Relaxed crystal structures

Li4DyAl8 (I4/mmm), relaxed in r2SCAN:
{"group": "I4/mmm", "cell": {"a": 9.061, "c": 5.191}, "sites": [["Dy", "2a", 0, 0, 0], ["Li", "8f", 0.25, 0.25, 0.25], ["Al", "8i", 0.3507, 0, 0], ["Al", "8j", 0.2791, 0.5, 0]]}

Ba4Al9 (I4/mmm), relaxed in r2SCAN:
{"group": "I4/mmm", "cell": {"a": 8.369, "c": 11.351}, "sites": [["Al", "2a", 0, 0, 0], ["Ba", "8f", 0.25, 0.25, 0.25], ["Al", "8i", 0.3381, 0, 0], ["Al", "8j", 0.2783, 0.5, 0]]}

Al5B8 (I4/mmm), relaxed in r2SCAN:
{"group": "I4/mmm", "cell": {"a": 6.211, "c": 6.679}, "sites": [["Al", "2a", 0, 0, 0], ["Al", "8f", 0.25, 0.25, 0.25], ["B", "8i", 0.3542, 0, 0], ["B", "8j", 0.2363, 0.5, 0]]}

Li4AlB8 (I4/mmm), relaxed in r2SCAN:
{"group": "I4/mmm", "cell": {"a": 5.825, "c": 7.711}, "sites": [["Al", "2a", 0, 0, 0], ["Li", "8f", 0.25, 0.25, 0.25], ["B", "8i", 0.3659, 0, 0], ["B", "8j", 0.2835, 0.5, 0]]}

CePd4Al8 (I4/mmm), relaxed in r2SCAN:
{"group": "I4/mmm", "cell": {"a": 8.876, "c": 5.394}, "sites": [["Ce", "2a", 0, 0, 0], ["Pd", "8f", 0.25, 0.25, 0.25], ["Al", "8i", 0.3493, 0, 0], ["Al", "8j", 0.2767, 0.5, 0]]}

Na4Pt4Al5 (I4/mmm), relaxed in r2SCAN:
{"group": "I4/mmm", "cell": {"a": 7.657, "c": 10.119}, "sites": [["Al", "2a", 0, 0, 0], ["Na", "8f", 0.25, 0.25, 0.25], ["Pt", "8i", 0.3123, 0, 0], ["Al", "8j", 0.2532, 0.5, 0]]}

DyRe4Al8 (I4/mmm), relaxed in r2SCAN:
{"group": "I4/mmm", "cell": {"a": 8.918, "c": 5.202}, "sites": [["Dy", "2a", 0, 0, 0], ["Al", "8f", 0.25, 0.25, 0.25], ["Al", "8i", 0.3564, 0, 0], ["Re", "8j", 0.2873, 0.5, 0]]}
